Relaxed structures from a DFT study of gaseous SiCl3(NMe2); name: trichloro(dimethylamino)silane

They can include metastable forms and fragments. An ion may have rearranged or come apart. Learned potentials proposed many of the starting structures.

The neutral form of SiCl3(NMe2) (2 C, 3 Cl, 6 H, 1 N and 1 Si atoms, singlet), relaxed in ωB97X-D3(BJ):
13
pbc="F F F"
Si -0.567 0.989 1.076
Cl 0.698 1.299 2.635
Cl -2.39 0.448 1.79
Cl -0.81 2.794 0.148
C 1.455 -0.269 -0.277
N 0.041 -0.215 0.067
C -0.813 -0.9 -0.895
H 1.655 0.205 -1.255
H 1.789 -1.32 -0.328
H 2.059 0.241 0.486
H -1.865 -0.851 -0.584
H -0.726 -0.457 -1.904
H -0.527 -1.964 -0.959

The cation of SiCl3(NMe2) (2 C, 3 Cl, 6 H, 1 N and 1 Si atoms, charge +1, doublet), relaxed in ωB97X-D3(BJ):
13
pbc="F F F"
Si -0.587 1 1.235
Cl 0.972 1.514 2.358
Cl -1.909 -0.15 2.181
Cl -1.401 2.528 0.252
C 1.459 -0.423 -0.209
N 0.062 -0.082 -0.096
C -0.856 -0.615 -1.074
H 1.634 -1.098 -1.056
H 1.794 -0.885 0.737
H 2.044 0.507 -0.325
H -1.879 -0.266 -0.892
H -0.518 -0.311 -2.081
H -0.815 -1.719 -1.029

The anion of SiCl3(NMe2) (2 C, 3 Cl, 6 H, 1 N and 1 Si atoms, charge -1, doublet), relaxed in ωB97X-D3(BJ):
13
pbc="F F F"
Si -0.482 0.793 1.384
Cl 1.277 2.17 1.873
Cl -2.047 -0.822 1.831
Cl -1.856 2.28 0.754
C 1.413 -0.549 -0.094
N 0.145 0.146 -0.108
C -0.753 -0.356 -1.125
H 1.929 -0.434 -1.068
H 1.298 -1.639 0.095
H 2.068 -0.129 0.682
H -1.697 0.207 -1.114
H -0.295 -0.239 -2.127
H -1.001 -1.428 -0.983
